Relaxed structures from a DFT study of interstitial Na at the coherent twin boundary on (111) in SiC (F-43m)

They can include metastable forms and reference structures, such as a clean host or a free molecule. Learned potentials proposed many of the starting structures, and made any amorphous part.

A guest at one site (C168NaSi168, charge +1), relaxed in r2SCAN:
337
Lattice="9.2414 -5.3355 0 0 10.671 0 0 0 35.2273" pbc="T T T"
C 3.081 0 1.77
C 7.703 -2.669 1.871
C 6.197 0.006 1.851
C 1.518 2.696 1.851
C 4.644 2.696 1.851
C 7.7 2.667 1.871
C 0 5.336 1.868
C 3.081 5.338 1.871
C 6.161 5.336 1.868
C 9.206 5.342 1.851
C 1.528 7.97 1.851
C 4.634 7.97 1.851
Si 4.722 -0.947 2.416
Si 3.081 1.895 2.416
Si 1.44 9.724 2.416
Si 9.238 -3.554 2.5
Si 7.721 -0.894 2.503
Si 6.166 1.781 2.5
Si 9.228 1.765 2.503
Si 7.682 4.442 2.503
Si 1.535 4.466 2.503
Si 4.627 4.466 2.503
Si 3.081 7.109 2.5
Si 6.175 7.1 2.503
Na 3.081 0 3.759
C 9.21 -3.538 4.397
C 4.701 -0.935 4.431
C 7.712 -0.888 4.395
C 6.193 1.797 4.397
C 9.238 1.769 4.396
C 3.081 1.87 4.431
C 7.691 4.448 4.396
C 1.534 4.455 4.395
C 4.628 4.455 4.395
C 3.081 7.077 4.397
C 6.165 7.105 4.395
C 1.461 9.736 4.431
Si 7.715 0.882 5.035
Si 0 3.572 5.035
Si 6.162 3.572 5.035
Si 1.528 6.217 5.035
Si 4.634 6.217 5.035
Si 7.688 6.218 5.035
Si 6.207 -1.804 5.051
Si 1.443 0.946 5.114
Si 4.719 0.946 5.114
Si 9.196 3.531 5.051
Si 3.081 3.61 5.051
Si 3.081 8.78 5.114
C 6.172 -1.785 6.932
C 7.702 0.887 6.92
C 0.002 3.559 6.92
C 3.081 3.57 6.932
C 6.16 3.559 6.92
C 9.231 3.551 6.932
C 1.539 6.226 6.92
C 4.623 6.226 6.92
C 7.701 6.223 6.92
C 1.528 0.897 6.958
C 4.634 0.897 6.958
C 3.081 8.878 6.958
Si 4.635 -2.676 7.578
Si 7.709 -2.672 7.569
Si 3.081 0 7.569
Si 6.176 -0.008 7.578
Si 1.54 2.685 7.578
Si 4.621 2.685 7.578
Si 7.694 2.664 7.569
Si 0 5.336 7.564
Si 3.081 5.344 7.569
Si 6.161 5.336 7.564
Si 9.227 5.328 7.578
Si 1.526 7.995 7.578
C 3.081 0 9.45
C 0 5.336 9.45
C 6.161 5.336 9.45
C 4.625 -2.669 9.457
C 7.706 -2.67 9.453
C 6.164 -0.003 9.457
C 1.541 2.672 9.457
C 4.62 2.672 9.457
C 7.697 2.665 9.453
C 3.081 5.341 9.453
C 9.238 5.333 9.457
C 1.536 8.002 9.457
Si 6.165 -1.781 10.088
Si 1.539 0.89 10.084
Si 4.622 0.89 10.084
Si 7.702 0.889 10.087
Si 0 3.559 10.087
Si 3.081 3.562 10.088
Si 6.161 3.559 10.087
Si 9.237 3.555 10.088
Si 1.539 6.224 10.087
Si 4.622 6.224 10.087
Si 7.7 6.224 10.087
Si 3.081 8.891 10.084
C 7.7 -4.446 11.964
C 3.08 -1.778 11.961
C 6.162 -1.779 11.964
C 1.54 0.889 11.961
C 4.62 0.889 11.961
C 7.702 0.889 11.964
C 0 3.558 11.964
C 3.08 3.559 11.964
C 6.161 3.558 11.964
C 9.24 3.556 11.964
C 1.539 6.225 11.964
C 4.621 6.225 11.964
Si 6.161 -3.557 12.596
Si 1.54 -0.889 12.594
Si 4.621 -0.889 12.594
Si 7.701 -0.889 12.596
Si -0.001 1.779 12.594
Si 3.08 1.779 12.594
Si 6.161 1.779 12.594
Si 1.54 4.447 12.596
Si 4.621 4.447 12.596
Si 7.7 4.446 12.596
Si 0 7.114 12.596
Si 3.08 7.114 12.594
C 6.16 -3.557 14.475
C 1.54 -0.889 14.473
C 4.62 -0.889 14.473
C 7.701 -0.889 14.475
C 0 1.779 14.474
C 3.08 1.779 14.473
C 6.16 1.779 14.474
C 1.54 4.447 14.475
C 4.62 4.447 14.475
C 7.7 4.446 14.475
C -0.001 7.114 14.475
C 3.08 7.114 14.474
Si 4.62 -2.668 15.104
Si 7.701 -2.668 15.105
Si -0.001 0 15.104
Si 3.08 0 15.104
Si 6.16 0 15.104
Si 1.54 2.668 15.104
Si 4.62 2.668 15.104
Si 7.7 2.668 15.105
Si -0.001 5.336 15.105
Si 3.08 5.336 15.105
Si 6.16 5.336 15.105
Si 1.54 8.004 15.104
C 4.62 -2.668 16.985
C 7.7 -2.668 16.985
C -0.001 0 16.985
C 3.08 0 16.985
C 6.16 0 16.985
C 1.539 2.668 16.985
C 4.62 2.668 16.985
C 7.7 2.668 16.985
C -0.001 5.336 16.986
C 3.08 5.336 16.985
C 6.16 5.336 16.986
C 1.539 8.004 16.985
Si 7.7 -4.446 17.614
Si 3.08 -1.778 17.613
Si 6.16 -1.778 17.613
Si 1.539 0.889 17.613
Si 4.62 0.889 17.613
Si 7.7 0.889 17.614
Si -0.001 3.557 17.614
Si 3.08 3.557 17.613
Si 6.16 3.557 17.614
Si 1.539 6.225 17.614
Si 4.62 6.225 17.614
Si -0.001 8.893 17.613
C 7.7 -4.446 19.496
C 3.08 -1.778 19.496
C 6.16 -1.778 19.496
C 1.539 0.889 19.496
C 4.62 0.889 19.496
C 7.7 0.889 19.496
C -0.001 3.557 19.496
C 3.08 3.557 19.496
C 6.16 3.557 19.496
C 9.24 3.557 19.496
C 1.539 6.225 19.496
C 4.62 6.225 19.496
Si 6.16 -3.557 20.123
Si 1.539 -0.889 20.122
Si 4.62 -0.889 20.122
Si 7.7 -0.889 20.123
Si -0.001 1.779 20.123
Si 3.08 1.779 20.122
Si 6.16 1.779 20.123
Si 9.24 1.779 20.123
Si 1.539 4.446 20.123
Si 4.62 4.446 20.123
Si 7.7 4.446 20.123
Si 3.08 7.114 20.123
C 6.16 -3.557 22.007
C 1.539 -0.889 22.007
C 4.62 -0.889 22.007
C 7.7 -0.889 22.007
C -0.001 1.779 22.007
C 3.08 1.779 22.007
C 6.16 1.779 22.007
C 1.539 4.446 22.007
C 4.62 4.446 22.007
C 7.7 4.446 22.007
C -0.001 7.114 22.007
C 3.08 7.114 22.007
Si 4.62 -2.668 22.631
Si 7.7 -2.668 22.631
Si -0.001 0 22.631
Si 3.08 0 22.631
Si 6.16 0 22.631
Si 1.539 2.668 22.631
Si 4.62 2.668 22.631
Si 7.7 2.668 22.631
Si -0.001 5.336 22.631
Si 3.08 5.336 22.631
Si 6.16 5.336 22.631
Si 1.539 8.003 22.631
C 4.62 -2.668 24.517
C 7.701 -2.668 24.517
C -0.001 0 24.517
C 3.08 0 24.517
C 6.16 0 24.517
C 1.54 2.668 24.517
C 4.62 2.668 24.517
C 7.701 2.668 24.517
C -0.001 5.335 24.517
C 3.08 5.335 24.517
C 6.16 5.335 24.517
C 1.54 8.003 24.517
Si 7.701 -4.446 25.145
Si 3.08 -1.779 25.145
Si 6.16 -1.778 25.145
Si 1.54 0.889 25.145
Si 4.62 0.889 25.145
Si 7.701 0.889 25.145
Si -0.001 3.557 25.145
Si 3.08 3.557 25.145
Si 6.161 3.557 25.145
Si 1.54 6.225 25.145
Si 4.62 6.225 25.145
Si 0 8.893 25.145
C 7.701 -4.446 27.038
C 3.08 -1.779 27.038
C 6.16 -1.778 27.038
C 1.54 0.889 27.038
C 4.62 0.889 27.038
C 7.701 0.889 27.038
C 0 3.557 27.038
C 3.08 3.557 27.038
C 6.161 3.557 27.038
C 1.54 6.225 27.038
C 4.62 6.225 27.038
C 0 8.893 27.038
Si 4.62 -2.668 27.657
Si 7.7 -2.667 27.657
Si 0 0 27.657
Si 3.08 0 27.657
Si 6.161 0 27.657
Si 1.54 2.668 27.657
Si 4.621 2.668 27.657
Si 7.702 2.668 27.657
Si 0 5.336 27.657
Si 3.08 5.335 27.657
Si 6.161 5.336 27.657
Si 1.54 8.003 27.657
C 4.62 -2.668 29.546
C 7.7 -2.667 29.546
C 0 0.001 29.546
C 3.08 0 29.547
C 6.161 0.001 29.546
C 1.54 2.667 29.546
C 4.621 2.667 29.546
C 7.703 2.669 29.546
C 0 5.336 29.547
C 3.08 5.334 29.546
C 6.161 5.336 29.547
C 1.541 8.003 29.546
Si 6.16 -3.557 30.167
Si 9.24 -3.556 30.165
Si 1.54 -0.889 30.166
Si 4.621 -0.889 30.166
Si 7.7 -0.889 30.167
Si 3.08 1.779 30.166
Si 6.163 1.78 30.165
Si 1.54 4.445 30.167
Si 4.621 4.445 30.167
Si 7.702 4.447 30.167
Si 0.001 7.114 30.167
Si 3.08 7.112 30.165
C 6.159 -3.556 32.059
C 9.238 -3.555 32.056
C 1.54 -0.889 32.058
C 4.621 -0.889 32.058
C 7.7 -0.887 32.059
C 3.081 1.779 32.058
C 6.165 1.781 32.056
C 1.54 4.444 32.059
C 4.622 4.444 32.059
C 7.703 4.448 32.059
C 0.002 7.115 32.059
C 3.081 7.109 32.056
Si 7.698 -4.444 32.677
Si 6.161 -1.778 32.678
Si 9.238 -1.777 32.677
Si 1.535 0.892 32.67
Si 4.626 0.892 32.67
Si 7.704 0.892 32.677
Si 3.081 3.557 32.678
Si 6.165 3.559 32.677
Si 1.541 6.221 32.677
Si 4.62 6.221 32.677
Si 0 8.893 32.678
Si 3.081 8.887 32.67
C 7.695 -4.442 34.571
C 6.161 -1.778 34.575
C 9.235 -1.775 34.571
C 1.532 0.895 34.562
C 4.63 0.895 34.562
C 7.708 0.894 34.571
C 3.081 3.557 34.575
C 6.168 3.56 34.571
C 1.541 6.218 34.571
C 4.62 6.218 34.571
C 0.001 8.893 34.575
C 3.081 8.882 34.562
Si 3.081 0 35.142
Si 7.7 -2.667 35.199
Si 6.172 0.005 35.18
Si 1.531 2.675 35.18
Si 4.63 2.675 35.18
Si 7.703 2.669 35.199
Si 0 5.336 35.198
Si 3.081 5.334 35.199
Si 6.161 5.336 35.198
Si 9.231 5.34 35.18
Si 1.539 7.992 35.18
Si 4.622 7.992 35.18

A guest at one site (C168NaSi168, charge +1), relaxed in r2SCAN:
337
Lattice="9.2414 -5.3355 0 0 10.671 0 0 0 35.2273" pbc="T T T"
C 4.62 -2.667 1.869
C 7.701 -2.668 1.869
C 0 0 1.87
C 3.081 0 1.869
C 6.161 0 1.87
C 1.541 2.667 1.869
C 4.622 2.668 1.869
C 7.702 2.667 1.869
C 0 5.334 1.869
C 3.081 5.335 1.87
C 6.161 5.336 1.869
C 1.54 8.003 1.869
Si 6.159 -3.556 2.487
Si 1.541 -0.889 2.488
Si 4.62 -0.889 2.489
Si 7.701 -0.89 2.489
Si 0 1.779 2.488
Si 3.082 1.779 2.487
Si 6.162 1.778 2.489
Si 1.541 4.445 2.489
Si 4.621 4.447 2.489
Si 7.701 4.446 2.488
Si 0 7.112 2.487
Si 3.08 7.114 2.489
C 6.157 -3.555 4.379
C 1.541 -0.89 4.381
C 4.62 -0.888 4.381
C 7.7 -0.891 4.381
C 0 1.779 4.381
C 3.084 1.781 4.379
C 6.163 1.778 4.381
C 1.541 4.445 4.381
C 4.622 4.448 4.381
C 7.701 4.446 4.381
C 0 7.109 4.379
C 3.079 7.114 4.381
Si 7.696 -4.443 4.993
Si 3.081 -1.779 4.998
Si 6.158 -1.777 5
Si 1.546 0.892 4.993
Si 4.624 0.891 5
Si 7.702 0.886 5
Si 0 3.558 4.998
Si 3.084 3.558 5
Si 6.16 3.556 4.998
Si 1.54 6.221 5
Si 4.618 6.227 5
Si 0 8.887 4.993
C 7.692 -4.441 6.885
C 3.083 -1.78 6.893
C 6.157 -1.776 6.894
C 1.549 0.894 6.885
C 4.626 0.892 6.894
C 7.701 0.884 6.894
C 0 3.56 6.893
C 3.085 3.56 6.894
C 6.158 3.555 6.893
C 1.541 6.219 6.894
C 4.616 6.227 6.894
C 0 8.882 6.885
Si 4.621 -2.668 7.525
Si 7.698 -2.657 7.506
Si 0 0 7.469
Si 3.092 -0.003 7.506
Si 6.161 0 7.525
Si 1.544 2.679 7.506
Si 4.62 2.667 7.525
Si 7.694 2.659 7.506
Si 0 5.336 7.525
Si 3.081 5.335 7.525
Si 6.15 5.333 7.506
Si 1.548 7.995 7.506
C 0 0 9.328
C 4.619 -2.667 9.429
C 7.688 -2.634 9.409
C 3.117 -0.005 9.409
C 6.161 0 9.427
C 7.679 2.639 9.409
C 1.554 2.701 9.409
C 4.623 2.669 9.429
C 0 5.333 9.429
C 3.081 5.335 9.427
C 6.125 5.33 9.409
C 1.563 7.974 9.409
Si 7.602 -4.389 9.971
Si 1.64 0.947 9.971
Si 0 8.777 9.971
Si 3.084 -1.781 10.055
Si 6.147 -1.765 10.059
Si 4.64 0.894 10.059
Si 7.696 0.87 10.059
Si 0 3.561 10.055
Si 3.095 3.571 10.059
Si 6.158 3.555 10.055
Si 1.546 6.205 10.059
Si 4.602 6.23 10.059
Na 0 0 11.314
C 7.622 -4.401 11.986
C 3.113 -1.797 11.951
C 6.157 -1.769 11.951
C 1.62 0.935 11.986
C 4.631 0.888 11.951
C 7.695 0.881 11.951
C 6.13 3.539 11.951
C 0 3.593 11.951
C 3.085 3.566 11.951
C 1.547 6.216 11.951
C 4.611 6.223 11.951
C 0 8.801 11.986
Si 6.116 -3.531 12.608
Si 4.634 -0.882 12.591
Si 7.689 -0.882 12.591
Si 3.126 1.804 12.608
Si 6.161 1.763 12.591
Si 1.553 4.454 12.591
Si 4.608 4.453 12.591
Si 0 7.062 12.608
Si 3.081 7.099 12.591
Si 1.638 -0.946 12.67
Si 0 1.891 12.67
Si 7.604 4.39 12.67
C 6.15 -3.551 14.489
C 1.553 -0.897 14.514
C 4.621 -0.887 14.477
C 7.699 -0.89 14.477
C 0 1.793 14.514
C 3.092 1.785 14.489
C 6.163 1.777 14.477
C 1.543 4.445 14.477
C 4.621 4.448 14.477
C 7.689 4.439 14.514
C 0 7.101 14.489
C 3.079 7.113 14.477
Si 4.614 -2.664 15.121
Si 7.688 -2.659 15.13
Si 0 0 15.122
Si 3.095 0.008 15.13
Si 6.161 0 15.115
Si 1.554 2.676 15.13
Si 4.628 2.672 15.121
Si 7.701 2.651 15.13
Si 0 5.327 15.121
Si 3.081 5.335 15.115
Si 6.147 5.343 15.13
Si 1.541 7.987 15.13
C 4.617 -2.665 16.999
C 7.697 -2.666 17.003
C 0 0 16.997
C 3.085 0.002 17.003
C 6.161 0 16.995
C 1.545 2.67 17.003
C 4.625 2.67 16.999
C 7.702 2.663 17.003
C 0 5.33 16.999
C 3.081 5.335 16.995
C 6.158 5.338 17.003
C 1.54 7.999 17.003
Si 7.7 -4.445 17.633
Si 3.08 -1.778 17.635
Si 6.157 -1.777 17.634
Si 1.542 0.89 17.633
Si 4.624 0.892 17.634
Si 7.702 0.885 17.634
Si 0 3.556 17.635
Si 3.085 3.559 17.634
Si 6.162 3.557 17.635
Si 1.54 6.22 17.634
Si 4.618 6.227 17.634
Si 0 8.89 17.633
C 7.702 -4.446 19.511
C 3.08 -1.778 19.512
C 6.16 -1.778 19.511
C 1.541 0.889 19.511
C 4.622 0.89 19.511
C 7.702 0.887 19.511
C 0 3.556 19.512
C 3.082 3.558 19.511
C 6.162 3.557 19.512
C 1.541 6.223 19.511
C 4.62 6.226 19.511
C 0 8.892 19.511
Si 6.161 -3.557 20.142
Si 1.54 -0.889 20.143
Si 4.62 -0.889 20.143
Si 7.701 -0.89 20.143
Si 0 1.778 20.143
Si 3.082 1.779 20.142
Si 6.162 1.779 20.143
Si 1.541 4.445 20.143
Si 4.622 4.447 20.143
Si 7.702 4.446 20.143
Si 0 7.113 20.142
Si 3.08 7.114 20.143
C 6.161 -3.557 22.022
C 1.54 -0.889 22.022
C 4.621 -0.889 22.023
C 7.701 -0.89 22.023
C 0 1.778 22.022
C 3.081 1.778 22.022
C 6.162 1.778 22.023
C 1.541 4.446 22.023
C 4.621 4.446 22.023
C 7.702 4.446 22.022
C 0 7.114 22.022
C 3.08 7.114 22.023
Si 4.621 -2.668 22.652
Si 7.701 -2.668 22.652
Si 0 0 22.652
Si 3.081 0 22.652
Si 6.161 0 22.652
Si 1.541 2.667 22.652
Si 4.621 2.668 22.652
Si 7.702 2.668 22.652
Si 0 5.335 22.652
Si 3.081 5.335 22.652
Si 6.161 5.336 22.652
Si 1.54 8.003 22.652
C 4.621 -2.668 24.532
C 7.701 -2.668 24.532
C 0 0 24.533
C 3.081 0 24.532
C 6.161 0 24.532
C 1.541 2.668 24.532
C 4.621 2.668 24.532
C 7.702 2.668 24.532
C 0 5.335 24.532
C 3.081 5.335 24.532
C 6.161 5.335 24.532
C 1.54 8.003 24.532
Si 7.701 -4.446 25.165
Si 3.081 -1.779 25.165
Si 6.161 -1.779 25.165
Si 1.541 0.889 25.165
Si 4.621 0.889 25.165
Si 7.701 0.889 25.165
Si 0 3.557 25.165
Si 3.081 3.557 25.165
Si 6.161 3.557 25.165
Si 1.54 6.225 25.165
Si 4.621 6.225 25.165
Si 0 8.892 25.165
C 7.701 -4.446 27.054
C 3.081 -1.779 27.053
C 6.161 -1.779 27.054
C 1.54 0.889 27.054
C 4.621 0.889 27.054
C 7.701 0.889 27.054
C 0 3.557 27.053
C 3.081 3.557 27.054
C 6.161 3.557 27.053
C 1.54 6.225 27.054
C 4.621 6.225 27.054
C 0 8.892 27.054
Si 4.621 -2.668 27.678
Si 7.701 -2.668 27.678
Si 0 0 27.678
Si 3.081 0 27.678
Si 6.161 0 27.678
Si 1.54 2.668 27.678
Si 4.621 2.668 27.678
Si 7.701 2.668 27.678
Si 0 5.335 27.678
Si 3.081 5.335 27.678
Si 6.161 5.335 27.678
Si 1.54 8.003 27.678
C 4.621 -2.668 29.562
C 7.701 -2.668 29.562
C 0 0 29.562
C 3.081 0 29.562
C 6.161 0 29.562
C 1.54 2.668 29.562
C 4.621 2.668 29.562
C 7.701 2.668 29.562
C 0 5.335 29.562
C 3.081 5.335 29.562
C 6.161 5.335 29.562
C 1.54 8.003 29.562
Si 6.161 -3.557 30.187
Si 1.54 -0.889 30.187
Si 4.621 -0.889 30.187
Si 7.701 -0.889 30.187
Si 0 1.778 30.187
Si 3.081 1.778 30.187
Si 6.161 1.778 30.187
Si 1.54 4.446 30.187
Si 4.621 4.446 30.187
Si 7.701 4.446 30.187
Si 0 7.114 30.187
Si 3.081 7.114 30.187
C 6.161 -3.557 32.074
C 1.54 -0.889 32.074
C 4.621 -0.889 32.074
C 7.701 -0.889 32.074
C 0 1.778 32.074
C 3.081 1.778 32.074
C 6.161 1.778 32.074
C 1.54 4.446 32.074
C 4.621 4.446 32.074
C 7.701 4.446 32.074
C 0 7.114 32.074
C 3.081 7.114 32.074
Si 7.701 -4.446 32.697
Si 3.081 -1.779 32.697
Si 6.161 -1.779 32.697
Si 1.54 0.889 32.697
Si 4.621 0.889 32.697
Si 7.701 0.889 32.697
Si 0 3.557 32.697
Si 3.081 3.557 32.697
Si 6.161 3.557 32.697
Si 1.54 6.225 32.697
Si 4.621 6.225 32.697
Si 0 8.892 32.697
C 7.701 -4.446 34.585
C 3.08 -1.778 34.585
C 6.161 -1.779 34.585
C 1.54 0.889 34.585
C 4.621 0.889 34.585
C 7.701 0.889 34.585
C 0 3.557 34.585
C 3.081 3.557 34.585
C 6.161 3.557 34.585
C 1.54 6.225 34.585
C 4.621 6.225 34.585
C 0 8.892 34.585
Si 4.62 -2.668 35.206
Si 7.701 -2.668 35.206
Si 0 0 35.206
Si 3.081 0 35.206
Si 6.161 0 35.206
Si 1.541 2.668 35.206
Si 4.621 2.668 35.206
Si 7.701 2.668 35.206
Si 0 5.335 35.206
Si 3.081 5.335 35.206
Si 6.161 5.336 35.206
Si 1.54 8.003 35.206
